Relaxed crystal structures

Ba3FeTe5 (P-62m), relaxed in r2SCAN+rVV10:
{"group": "P-62m", "cell": {"a": 10.274, "c": 6.515}, "sites": [["Ba", "3f", 0.3756, 0, 0], ["Ba", "3g", 0.623, 0, 0.5], ["Fe", "2e", 0, 0, 0.2881], ["Te", "3f", 0.7717, 0, 0], ["Te", "3g", 0.2344, 0, 0.5], ["Te", "4h", "1/3", "2/3", 0.2517]]}

Ba4Fe2Te4I5 (I4/m), relaxed in r2SCAN+rVV10:
{"group": "I4/m", "cell": {"a": 14.738, "c": 5.203}, "sites": [["Ba", "8h", 0.2305, 0.0542, 0], ["Fe", "4d", 0, 0.5, 0.25], ["Te", "8h", 0.3992, 0.8867, 0], ["I", "8h", 0.374, 0.3097, 0], ["I", "2a", 0, 0, 0]]}

Ba3FeTe2I4 (P42/m), relaxed in r2SCAN+rVV10:
{"group": "P4_2/m", "cell": {"a": 11.507, "c": 5.668}, "sites": [["Ba", "4j", 0.2263, 0.7276, 0], ["Ba", "2d", 0, 0.5, 0.5], ["Fe", "2e", 0, 0, 0.25], ["Te", "4j", 0.1904, 0.0365, 0], ["I", "4j", 0.1176, 0.3775, 0], ["I", "4j", 0.4562, 0.2989, 0]]}

Ba4Fe2Te5I4 (I4/m), relaxed in r2SCAN+rVV10:
{"group": "I4/m", "cell": {"a": 14.255, "c": 5.509}, "sites": [["Ba", "8h", 0.2234, 0.0713, 0], ["Fe", "4d", 0, 0.5, 0.25], ["Te", "8h", 0.3973, 0.8928, 0], ["I", "8h", 0.3692, 0.2961, 0], ["Te", "2a", 0, 0, 0]]}

Ba4Fe2Te4Br5 (I4/m), relaxed in r2SCAN+rVV10:
{"group": "I4/m", "cell": {"a": 14.453, "c": 4.964}, "sites": [["Ba", "8h", 0.2175, 0.0483, 0], ["Fe", "4d", 0, 0.5, 0.25], ["Te", "8h", 0.3936, 0.883, 0], ["Br", "8h", 0.3846, 0.3256, 0], ["Br", "2a", 0, 0, 0]]}

Sr4Fe2Te4I5 (I4/m), relaxed in r2SCAN+rVV10:
{"group": "I4/m", "cell": {"a": 14.603, "c": 4.944}, "sites": [["Sr", "8h", 0.2272, 0.0335, 0], ["Fe", "4d", 0, 0.5, 0.25], ["Te", "8h", 0.4015, 0.8787, 0], ["I", "8h", 0.3704, 0.3179, 0], ["I", "2a", 0, 0, 0]]}

FeTa4Te4 (Cccm), relaxed in r2SCAN+rVV10:
{"group": "Cccm", "cell": {"a": 13.311, "b": 16.14, "c": 4.808}, "sites": [["Fe", "4a", 0, 0, 0.25], ["Ta", "8l", 0.0667, 0.1308, 0], ["Ta", "8l", 0.159, 0.9456, 0], ["Te", "8l", 0.112, 0.7737, 0], ["Te", "8l", 0.2247, 0.406, 0]]}
